Relaxed surfaces of VCuRb2Se2Te2 (C2/c)

Miller indices refer to the conventional cell with roughly a = 5.7 Å, b = 14.2 Å, c = 15.2 Å, beta = 123.5°. A slab's termination, or an adsorbate's site, needn't be the most stable one. Unless it was free, the lattice is the bulk crystal's, which may come from another functional.

A (001) slab (2 Cu, 4 Rb, 4 Se, 4 Te and 2 V atoms), relaxed in r2SCAN+rVV10:
16
Lattice="5.7848 0 0 2.8924 7.035 0 0 0 25.7201" pbc="T T F"
Te 5.041 0.732 8.089
Rb 5.124 5.374 8.122
Se 2.278 3.456 8.511
Cu 6.543 2.039 9.722
V 3.662 2.079 9.695
Te 2.284 0.54 11.149
Se 5.024 3.324 11.064
Rb 2.166 5.239 11.594
Rb 4.157 1.795 14.126
Te 4.039 6.495 14.571
Se 7.084 3.71 14.656
V 2.661 4.956 16.025
Cu 5.564 4.996 15.998
Se 4.045 3.579 17.209
Rb 1.199 1.661 17.598
Te 7.067 6.303 17.631

A (11-2) slab (6 Cu, 12 Rb, 12 Se, 12 Te and 6 V atoms), relaxed in r2SCAN+rVV10:
48
Lattice="7.6064 0 0 -1.3045 12.9081 0 0 0 30.4885" pbc="T T F"
Se 3.459 8.458 8.057
Te 5.655 11.644 8.131
Cu 1.01 3.398 8.483
Te 6.799 4.988 8.465
Rb 4.82 1.492 8.693
Rb 0.128 8.699 9.066
V 3.947 10.245 9.304
Se 2.062 11.493 9.732
Se 2.083 2.814 10.386
Rb 3.871 6.052 10.41
V 0.186 4.213 10.759
Te 4.959 9.371 11.478
Rb -0.722 12.538 11.474
Te 6.038 2.88 11.893
Cu 2.845 10.796 11.896
Se 0.754 5.986 12.037
Se 1.065 9.727 13.102
Cu 6.727 4.849 13.388
Te 3.449 12.809 13.394
Rb 2.646 2.984 13.825
Te 4.721 6.372 13.883
V 1.653 11.444 14.475
Se -0.161 12.799 14.945
Rb 5.703 9.743 15.012
Se -0.137 4.055 15.544
Rb 1.606 7.111 15.476
V 5.656 5.41 16.014
Te 2.588 10.481 16.605
Rb 5.967 0.961 16.664
Te 3.86 4.044 17.095
Cu 0.582 12.004 17.1
Se 6.244 7.126 17.387
Se -1.051 10.868 18.452
Te 2.575 1.066 18.596
Cu 4.464 6.058 18.593
Rb 0.425 4.315 19.015
Te 2.35 7.482 19.01
V -0.483 12.64 19.73
Se 6.53 1.132 20.103
Rb 3.438 10.802 20.078
Se 5.247 5.361 20.756
V 3.362 6.609 21.185
Rb -0.426 8.154 21.423
Rb 3.793 2.454 21.795
Cu -0.003 0.547 22.006
Te 0.51 11.865 22.023
Te 1.654 5.209 22.357
Se 3.85 8.395 22.432

A (24-3) slab (10 Cu, 20 Rb, 20 Se, 20 Te and 10 V atoms), relaxed in r2SCAN+rVV10:
80
Lattice="15.2829 0 0 4.8346 14.9215 0 0 0 30.1382" pbc="T T F"
Te 3.136 3.592 8.104
Cu 2.998 1.193 8.263
Se 7.722 2.757 9.345
Se 2.073 0.181 10.062
Rb 18.693 14.78 10.085
V 2.08 2.553 10.206
Te 15.032 3.383 10.337
Te 12.434 12.703 10.288
Rb 5.543 5.166 10.374
Cu 12.207 10.309 10.404
Te 11.301 2.596 10.704
V 8.992 3.512 11
Rb 5.563 0.732 11.078
Se 8.979 5.834 11.086
Rb 12.5 5.981 11.284
Se 16.929 12.013 11.528
Se 3.278 3.171 12.05
Se 11.377 9.261 12.226
Rb 7.871 8.88 12.306
Cu 16.38 4.136 12.381
V 11.319 11.649 12.382
Te 16.496 6.702 12.548
Te 8.957 12.4 12.466
Rb 14.791 14.478 12.492
Te 5.225 11.695 12.867
Te 8.073 2.574 13.169
Cu 8.107 5.153 13.225
Rb 14.792 9.862 13.33
V 18.222 12.615 13.263
Se 18.281 14.917 13.504
Rb 1.67 0.277 13.583
Se 5.919 6.096 13.655
Se 12.442 12.326 14.231
Rb 11.806 2.958 14.356
Se 15.434 3.395 14.452
V 15.491 5.68 14.627
Cu 10.191 13.141 14.587
Rb 3.697 8.493 14.728
Te 5.318 0.784 14.762
Te 13.125 6.474 14.879
Te 9.497 5.905 15.259
Rb 3.642 3.887 15.41
Te 17.304 11.595 15.377
V 7.131 6.699 15.511
Cu 17.266 14.159 15.552
Se 7.189 8.984 15.686
Rb 10.817 9.421 15.782
Se 10.181 0.053 15.907
Se 16.703 6.284 16.483
Rb 5.67 12.102 16.555
Se 9.176 12.384 16.634
Rb 7.831 2.517 16.808
Cu 14.516 7.226 16.913
V 9.235 14.685 16.875
Te 14.549 9.805 16.97
Te 2.114 0.684 17.272
Te 6.126 5.677 17.59
Rb 12.666 12.822 17.646
Te 18.5 14.901 17.672
V 11.304 0.73 17.756
Rb 14.751 3.499 17.832
Cu 6.242 8.243 17.757
Se 11.246 3.118 17.912
Se 4.061 9.208 18.088
Se 5.693 0.366 18.61
Rb 10.122 6.398 18.854
Se 13.644 6.545 19.052
V 13.63 8.867 19.138
Rb 17.06 11.647 19.06
Te 11.322 9.783 19.434
Cu 10.416 2.07 19.735
Rb 17.08 7.213 19.764
Te 7.59 8.997 19.801
V 5.26 9.826 19.932
Te 15.023 14.597 19.85
Se 5.266 12.198 20.076
Rb 8.763 12.521 20.053
Se 14.901 9.622 20.793
Cu 4.341 11.187 21.875
Te 4.203 8.787 22.034

A (10-1) slab (12 Cu, 24 Rb, 24 Se, 24 Te and 12 V atoms), relaxed in r2SCAN+rVV10:
96
Lattice="12.7316 0 0 0 14.0699 0 0 0 33.2683" pbc="T T F"
Se 9.32 2.881 8.194
Se 2.954 4.154 8.194
Rb 5.801 2.077 8.809
Rb 12.167 4.958 8.809
Te 12.044 0.255 8.942
Te 5.678 6.78 8.942
V 10.115 1.63 9.872
V 3.749 5.405 9.872
Rb 4.12 9.888 9.974
Rb 10.486 11.217 9.974
Te 8.284 0.121 10.705
Te 1.918 6.914 10.705
Rb 1.677 2.311 10.79
Rb 8.042 4.724 10.79
Se 7.507 9.979 10.777
Se 1.141 11.126 10.777
Cu 6.622 7.817 11.009
Cu 0.256 13.288 11.009
Te 10.586 7.543 11.103
Te 4.22 13.562 11.103
Se 10.952 2.959 11.539
Se 4.586 4.076 11.539
V 8.755 8.767 12.3
V 2.389 12.337 12.3
Cu 9.226 1.608 12.583
Cu 2.86 5.427 12.583
Te 7.226 7.044 13.356
Te 0.86 14.061 13.356
Rb 0.371 8.958 13.45
Rb 6.736 12.147 13.45
Se 7.563 2.964 13.67
Se 1.198 4.071 13.67
Se 9.651 10.172 13.853
Se 3.285 10.932 13.853
Rb 4.117 1.883 14.149
Rb 10.483 5.152 14.149
Te 10.177 0.15 14.445
Te 3.812 6.885 14.445
Cu 8.112 8.799 15.091
Cu 1.746 12.306 15.091
V 8.467 1.71 15.367
V 2.101 5.325 15.367
Rb 12.728 2.184 16.291
Rb 6.362 4.851 16.291
Se 6.473 10.09 16.296
Se 0.107 11.015 16.296
Te 6.615 0.335 16.383
Te 0.249 6.7 16.383
Te 9.273 7.37 16.885
Te 2.907 13.735 16.885
Se 9.416 3.055 16.973
Se 3.05 3.98 16.973
Rb 3.16 9.219 16.977
Rb 9.526 11.886 16.977
V 7.422 8.745 17.901
V 1.056 12.36 17.901
Cu 7.777 1.764 18.177
Cu 1.411 5.271 18.177
Te 5.711 7.185 18.823
Te 12.077 13.92 18.823
Rb 11.771 8.918 19.119
Rb 5.405 12.187 19.119
Se 6.238 3.137 19.415
Se 12.604 3.898 19.415
Se 8.325 9.999 19.598
Se 1.959 11.106 19.598
Rb 2.786 1.923 19.818
Rb 9.152 5.112 19.818
Te 8.662 0.009 19.912
Te 2.297 7.026 19.912
Cu 6.662 8.643 20.685
Cu 0.297 12.462 20.685
V 7.134 1.732 20.969
V 0.768 5.302 20.969
Se 4.936 9.994 21.729
Se 11.302 11.111 21.729
Te 5.302 0.508 22.165
Te 11.668 6.527 22.165
Cu 9.267 0.782 22.259
Cu 2.901 6.253 22.259
Se 8.381 2.944 22.491
Se 2.015 4.091 22.491
Rb 1.48 9.346 22.479
Rb 7.846 11.759 22.479
Te 7.605 7.156 22.563
Te 1.239 13.949 22.563
Rb 11.768 2.853 23.295
Rb 5.402 4.182 23.295
V 5.774 8.665 23.396
V 12.139 12.44 23.396
Te 3.844 7.29 24.327
Te 10.21 13.815 24.327
Rb 10.088 9.112 24.459
Rb 3.722 11.993 24.459
Se 6.568 9.916 25.075
Se 0.203 11.189 25.075

A (11-1) slab (4 Cu, 8 Rb, 8 Se, 8 Te and 4 V atoms), relaxed in r2SCAN+rVV10 with the first 14 atoms held:
32
Lattice="7.6064 0 0 0.8952 12.7001 0 0 0 25.4605" pbc="T T F"
Rb 7.767 6.72 10.547
V 3.694 8.508 10.669
Se 1.098 3.348 11.472
Se 1.971 9.668 11.644
Rb 2.789 0.153 11.793
Cu 6.908 1.9 12.153
Te 4.535 6.74 12.239
Te 4.974 3.209 13.221
Cu 2.601 8.049 13.308
Rb 6.72 9.795 13.667
Se 7.538 0.281 13.817
Se 0.805 6.601 13.989
V 5.815 1.441 14.791
Rb 1.742 3.228 14.913
Te 7.358 4.26 7.949
Cu 4.738 8.75 8.338
Rb 1.325 10.972 8.463
Se 2.006 1.192 8.576
Se 2.901 7.496 8.682
Rb 3.898 4.037 9.314
V 0.358 2.421 9.494
Te 5.967 0.931 9.935
Te 5.692 10.085 10.108
Te 4.712 12.563 15.353
Te 3.542 9.018 15.526
V 1.544 7.528 15.967
Rb 5.611 5.912 16.147
Se 6.607 2.452 16.779
Se 7.502 8.757 16.885
Rb 1.472 11.676 16.997
Cu 4.771 1.198 17.123
Te 2.151 5.688 17.512
